Relaxed structures from a DFT study of the gas-phase reaction H2O + cyclo[OSiH2OSiH2OSiH2] → HOSiH2OSiH2OSiH2OH; second reactant: a molecular model of a siloxane ring of three Si, surface modeled: silica

They can include metastable forms and fragments. Learned potentials proposed many of the starting structures.

A free molecule (8 H, 4 O and 3 Si atoms, singlet), relaxed in ωB97X-D3(BJ):
15
pbc="F F F"
O -0.419 2.12 0.189
H -1.327 2.373 0.383
Si -0.08 1.59 -1.347
H -0.82 2.421 -2.323
H 1.386 1.706 -1.477
O -0.556 0.047 -1.556
Si -0.117 -1.477 -1.133
H -0.968 -2.41 -1.899
H 1.321 -1.656 -1.449
O -0.382 -1.732 0.453
Si 0.187 -1.15 1.881
H -1.001 -0.884 2.73
H 1.082 -2.156 2.491
O 1.083 0.202 1.662
H 0.611 1.007 1.395
